Relaxed structures: P21/c Ag2SiS3(10-1) on P-3m1 BaMg2As2(0001)

2 cells of Ag2SiS3(10-1) on 9 of BaMg2As2(0001), with [010] along [11-20]; the film is strained by +1.4% and +0.6% in the plane and −1.0% along its normal. The learned potential PET-MAD placed the film on the substrate, for up to three pairs of terminations. DFT then relaxed up to 6 Å on each side of the interface, with the rest of the substrate held and the rest of the film rigid, and the same atoms of each slab alone.

The interface (48 Ag, 54 As, 27 Ba, 54 Mg, 72 S and 24 Si atoms), relaxed in r2SCAN+rVV10:
279
Lattice="13.4041 0 0 -6.702 11.6083 0 0 0 57.6" pbc="T T F"
Mg 2.23 1.292 7.065
Mg 6.698 1.292 7.065
Mg 11.166 1.292 7.065
Mg -0.004 5.161 7.065
Mg 4.464 5.161 7.065
Mg 8.932 5.161 7.065
Mg -2.239 9.03 7.065
Mg 2.23 9.03 7.065
Mg 6.698 9.03 7.065
As -0.003 2.58 7.642
As 4.465 2.58 7.642
As 8.933 2.58 7.642
As -2.237 6.449 7.642
As 2.231 6.449 7.642
As 6.699 6.449 7.642
As -4.471 10.319 7.642
As -0.003 10.319 7.642
As 4.465 10.319 7.642
Ba 0.002 0.005 9.839
Ba 4.47 0.005 9.839
Ba 8.938 0.005 9.839
Ba -2.232 3.874 9.839
Ba 2.236 3.874 9.839
Ba 6.704 3.874 9.839
Ba -4.466 7.744 9.839
Ba 0.002 7.744 9.839
Ba 4.47 7.744 9.839
As 2.234 1.29 11.945
As 6.702 1.29 11.945
As 11.17 1.29 11.945
As 0 5.159 11.945
As 4.468 5.159 11.945
As 8.936 5.159 11.945
As -2.234 9.029 11.945
As 2.234 9.029 11.945
As 6.702 9.029 11.945
Mg 0 2.58 12.743
Mg 4.468 2.58 12.743
Mg 8.936 2.58 12.743
Mg -2.234 6.449 12.743
Mg 2.234 6.449 12.743
Mg 6.702 6.449 12.743
Mg -4.468 10.319 12.743
Mg 0 10.319 12.743
Mg 4.468 10.319 12.743
Mg 2.234 1.29 14.64
Mg 6.702 1.29 14.64
Mg 11.17 1.29 14.64
Mg 0 5.159 14.64
Mg 4.468 5.159 14.64
Mg 8.936 5.159 14.64
Mg -2.234 9.029 14.64
Mg 2.234 9.029 14.64
Mg 6.702 9.029 14.64
As 0 2.58 15.439
As 4.468 2.58 15.439
As 8.936 2.58 15.439
As -2.234 6.449 15.439
As 2.234 6.449 15.439
As 6.702 6.449 15.439
As -4.468 10.319 15.439
As 0 10.319 15.439
As 4.468 10.319 15.439
Ba 0 0 17.556
Ba 4.468 0 17.556
Ba 8.936 0 17.556
Ba -2.234 3.869 17.556
Ba 2.234 3.869 17.556
Ba 6.702 3.869 17.556
Ba -4.468 7.739 17.556
Ba 0 7.739 17.556
Ba 4.468 7.739 17.556
As 2.234 1.29 19.674
As 6.702 1.29 19.674
As 11.17 1.29 19.674
As 0 5.159 19.674
As 4.468 5.159 19.674
As 8.936 5.159 19.674
As -2.234 9.029 19.674
As 2.234 9.029 19.674
As 6.702 9.029 19.674
Mg 0 2.58 20.472
Mg 4.468 2.58 20.472
Mg 8.936 2.58 20.472
Mg -2.234 6.449 20.472
Mg 2.234 6.449 20.472
Mg 6.702 6.449 20.472
Mg -4.468 10.319 20.472
Mg 0 10.319 20.472
Mg 4.468 10.319 20.472
Mg 2.234 1.29 22.369
Mg 6.702 1.29 22.369
Mg 11.17 1.29 22.369
Mg 0 5.159 22.369
Mg 4.468 5.159 22.369
Mg 8.936 5.159 22.369
Mg -2.234 9.029 22.369
Mg 2.234 9.029 22.369
Mg 6.702 9.029 22.369
As 0 2.58 23.168
As 4.468 2.58 23.168
As 8.936 2.58 23.168
As -2.234 6.449 23.168
As 2.234 6.449 23.168
As 6.702 6.449 23.168
As -4.468 10.319 23.168
As 0 10.319 23.168
As 4.468 10.319 23.168
Ba 6.705 3.829 25.233
Ba 0.01 0.015 25.315
Ba 8.926 0 25.278
Ba -2.231 3.897 25.287
Ba 2.238 3.88 25.299
Ba 0 7.712 25.313
Ba 4.452 7.747 25.275
Ba -4.46 7.753 25.265
Ba -2.244 11.605 25.293
As 4.519 5.101 27.329
As 8.9 5.12 27.339
As -2.224 9.017 27.312
As 11.182 1.36 27.435
As 2.206 9.014 27.393
As 2.234 1.301 27.495
As 6.706 1.262 27.542
As 6.717 9.066 27.472
As 0.022 5.192 27.66
Mg 6.717 6.361 27.969
Mg 4.477 2.568 28.059
Mg 8.926 2.584 28.067
Mg -0.026 10.283 28.066
Mg 4.323 10.439 28.125
Mg 0.018 2.558 28.156
Mg -2.471 6.507 28.177
Mg 2.488 6.478 28.232
Mg -4.338 10.339 28.264
Ag -0.009 6.868 29.539
Ag 5.614 8.437 29.654
S 3.681 6.956 30.568
S 3.633 10.557 30.619
S -2.561 6.799 30.719
S -3.831 10.255 30.803
S 0.618 8.747 31.062
S 7.421 7.576 31.276
Si 2.8 8.728 31.256
Si -3.902 8.249 31.372
Ag -1.93 10.74 32.247
Ag 5.236 10.74 32.379
Ag 4.14 6.005 32.925
Ag -2.267 5.75 33.052
Si 0.585 8.569 33.248
Si 7.359 8.103 33.344
S 2.742 8.546 33.461
Ag 0.645 1.109 33.559
Ag 7.383 1.106 33.594
S -3.893 8.046 33.59
S 9.88 0.749 33.731
S 3.125 0.823 33.706
S 2.634 4.227 33.795
S 9.371 4.174 33.769
S -0.258 10.352 34.045
S -0.253 6.834 34.087
S 6.789 10.059 34.071
S 6.248 6.563 34.213
S -0.799 2.901 34.458
S 5.897 2.91 34.465
Si 3.72 2.647 34.583
Si 10.426 2.59 34.575
Ag -2.553 9.694 34.881
Ag 4.48 9.726 34.997
Ag 8.101 5.327 35.608
Ag 1.356 5.442 35.603
Ag -4.869 11.516 35.811
Ag 8.602 0.025 35.869
Ag -1.168 7.301 36.435
Ag 5.534 7.301 36.435
Si -0.833 2.72 36.657
Si 5.869 2.72 36.657
S 3.711 2.459 36.781
S 10.413 2.459 36.781
S -3.567 6.759 36.98
S 3.135 6.759 36.98
S -3.185 10.264 37.196
S 3.517 10.264 37.196
S 0.138 0.994 37.33
S 6.84 0.994 37.33
S -0.192 4.504 37.558
S 6.51 4.504 37.558
S 0.364 8.837 37.746
S 7.066 8.837 37.746
Si -4.186 8.551 37.872
Si 2.516 8.551 37.872
Ag 2.216 3.986 38.099
Ag 8.918 3.986 38.099
Ag -2.068 5.767 38.926
Ag 4.634 5.767 38.926
Ag -1.645 11.477 38.874
Ag 5.057 11.477 38.874
Ag 0.772 1.644 39.679
Ag 7.474 1.644 39.679
Si 0.468 8.687 39.914
Si 7.17 8.687 39.914
S -4.081 8.403 40.042
S 2.621 8.403 40.042
S 3.173 1.121 40.232
S 9.875 1.121 40.232
S 2.837 4.629 40.454
S 9.54 4.629 40.454
S -0.522 6.968 40.594
S 6.18 6.968 40.594
S -0.148 10.473 40.819
S 6.554 10.473 40.819
S -0.731 3.169 41.004
S 5.971 3.169 41.004
Si 3.816 2.908 41.13
Si 10.518 2.908 41.13
Ag -2.557 9.946 41.345
Ag 4.146 9.946 41.345
Ag 1.258 5.81 42.111
Ag 7.96 5.81 42.111
Ag 1.73 0.096 42.196
Ag 8.432 0.096 42.196
Ag -1.168 7.582 42.951
Ag 5.534 7.582 42.951
Si -0.833 3 43.173
Si 5.869 3 43.173
S 3.711 2.739 43.296
S 10.413 2.739 43.296
S -3.567 7.039 43.496
S 3.136 7.039 43.496
S -3.185 10.544 43.712
S 3.517 10.544 43.712
S 0.138 1.274 43.846
S 6.84 1.274 43.846
S -0.192 4.785 44.074
S 6.51 4.785 44.074
S 0.364 9.117 44.262
S 7.066 9.117 44.262
Si -4.186 8.831 44.388
Si 2.516 8.831 44.388
Ag 2.216 4.266 44.615
Ag 8.918 4.266 44.615
Ag -1.474 11.604 45.242
Ag 5.228 11.604 45.242
Ag -2.047 6.094 45.424
Ag 4.655 6.094 45.424
Ag 0.973 2.026 46.023
Ag 7.675 2.026 46.023
Si 0.366 8.874 46.452
Si 7.068 8.874 46.452
S -4.162 8.607 46.581
S 2.54 8.607 46.581
S 3.243 1.271 46.8
S 9.945 1.271 46.8
S 2.996 4.736 46.999
S 9.698 4.736 46.999
S -0.682 7.264 47.186
S 6.021 7.264 47.186
Ag -2.766 10.454 47.434
Ag 3.936 10.454 47.434
S -0.249 10.661 47.386
S 6.453 10.661 47.386
S -0.605 3.283 47.533
S 6.098 3.283 47.533
Si 3.977 3.02 47.751
Si 10.679 3.02 47.751
Ag 0.992 5.653 48.16
Ag 7.694 5.653 48.16
Ag 1.41 0.656 48.492
Ag 8.112 0.656 48.492
Si -0.539 3.239 49.762
Si 6.163 3.239 49.762
S 4.014 2.768 49.897
S 10.716 2.768 49.897
Ag 2.118 4.146 50.429
Ag 8.82 4.146 50.429
S -0.086 5.154 50.483
S 6.616 5.154 50.483
S 0.56 1.686 50.552
S 7.262 1.686 50.552

The strained slab of P21/c Ag2SiS3(10-1) alone (48 Ag, 72 S and 24 Si atoms), relaxed in r2SCAN+rVV10:
144
Lattice="13.4041 0 0 -6.702 11.6083 0 0 0 33.6" pbc="T T F"
S -3.473 6.384 6.841
S 3.236 6.383 6.839
S -2.821 9.871 6.777
S 3.878 9.873 6.778
Ag -1.248 7.352 6.892
Ag 5.458 7.356 6.891
S 0.628 8.753 7.435
S 7.329 8.761 7.436
Si -3.907 8.306 7.56
Si 2.797 8.303 7.559
Ag -1.903 10.87 8.817
Ag 4.797 10.87 8.818
Ag -2.37 5.857 9.149
Ag 4.335 5.855 9.148
Si 0.597 8.501 9.58
Si 7.299 8.505 9.581
S -3.976 8.231 9.792
S 2.727 8.227 9.79
Ag 0.561 1.06 9.891
Ag 7.261 1.058 9.891
S 3.085 0.846 9.954
S 9.786 0.847 9.953
S 2.651 4.262 10.126
S 9.352 4.263 10.128
S -0.389 6.785 10.338
S 6.314 6.787 10.337
S -0.12 10.259 10.538
S 6.579 10.261 10.54
S -0.821 2.923 10.745
S 5.881 2.923 10.745
Si 3.699 2.65 10.865
Si 10.401 2.651 10.866
Ag -2.432 9.536 11.252
Ag 4.266 9.534 11.252
Ag 1.273 5.444 11.88
Ag 7.973 5.446 11.881
Ag -4.818 11.543 12.104
Ag 1.887 11.546 12.105
Ag -1.182 7.271 12.716
Ag 5.52 7.271 12.716
Si -0.847 2.689 12.937
Si 5.855 2.689 12.937
S 3.697 2.429 13.061
S 10.399 2.429 13.061
S -3.58 6.729 13.26
S 3.122 6.729 13.26
S -3.199 10.234 13.477
S 3.503 10.234 13.477
S 0.124 0.963 13.61
S 6.826 0.963 13.61
S -0.206 4.474 13.838
S 6.496 4.474 13.838
S 0.35 8.807 14.026
S 7.052 8.807 14.026
Si -4.2 8.521 14.152
Si 2.503 8.521 14.152
Ag 2.202 3.956 14.38
Ag 8.904 3.956 14.38
Ag -2.082 5.737 15.206
Ag 4.62 5.737 15.206
Ag -1.659 11.447 15.154
Ag 5.043 11.447 15.154
Ag 0.758 1.614 15.959
Ag 7.46 1.614 15.959
Si 0.454 8.657 16.195
Si 7.156 8.657 16.195
S -4.095 8.373 16.322
S 2.607 8.373 16.322
S 3.159 1.091 16.512
S 9.861 1.091 16.512
S 2.823 4.599 16.734
S 9.526 4.599 16.734
S -0.536 6.938 16.874
S 6.166 6.938 16.874
S -0.162 10.443 17.099
S 6.54 10.443 17.099
S -0.745 3.139 17.285
S 5.957 3.139 17.285
Si 3.802 2.878 17.41
Si 10.504 2.878 17.41
Ag -2.571 9.916 17.625
Ag 4.132 9.916 17.625
Ag 1.244 5.78 18.391
Ag 7.946 5.78 18.391
Ag 1.716 0.066 18.476
Ag 8.418 0.066 18.476
Ag -1.182 7.552 19.231
Ag 5.52 7.552 19.231
Si -0.847 2.97 19.453
Si 5.855 2.97 19.453
S 3.697 2.709 19.577
S 10.399 2.709 19.577
S -3.58 7.009 19.776
S 3.122 7.009 19.776
S -3.199 10.514 19.992
S 3.503 10.514 19.992
S 0.124 1.244 20.126
S 6.826 1.244 20.126
S -0.206 4.754 20.354
S 6.496 4.754 20.354
S 0.35 9.087 20.542
S 7.053 9.087 20.542
Si -4.199 8.801 20.668
Si 2.503 8.801 20.668
Ag 2.202 4.236 20.896
Ag 8.904 4.236 20.896
Ag -1.488 11.574 21.522
Ag 5.215 11.574 21.522
Ag -2.061 6.064 21.704
Ag 4.641 6.064 21.704
Ag 0.959 1.996 22.303
Ag 7.661 1.996 22.303
Si 0.352 8.844 22.732
Si 7.054 8.844 22.732
S -4.176 8.577 22.861
S 2.526 8.577 22.861
S 3.229 1.241 23.08
S 9.931 1.241 23.08
S 2.982 4.706 23.279
S 9.684 4.706 23.279
S -0.695 7.234 23.466
S 6.007 7.234 23.466
Ag -2.78 10.424 23.714
Ag 3.922 10.424 23.714
S -0.263 10.63 23.666
S 6.439 10.63 23.666
S -0.618 3.253 23.813
S 6.084 3.253 23.813
Si 3.963 2.99 24.031
Si 10.665 2.99 24.031
Ag 0.978 5.623 24.44
Ag 7.68 5.623 24.44
Ag 1.396 0.626 24.772
Ag 8.098 0.626 24.772
Si -0.553 3.209 26.042
Si 6.149 3.209 26.042
S 4 2.738 26.177
S 10.702 2.738 26.177
Ag 2.104 4.116 26.709
Ag 8.806 4.116 26.709
S 0.546 1.656 26.833
S 7.248 1.656 26.833
S -0.1 5.124 26.764
S 6.602 5.124 26.764
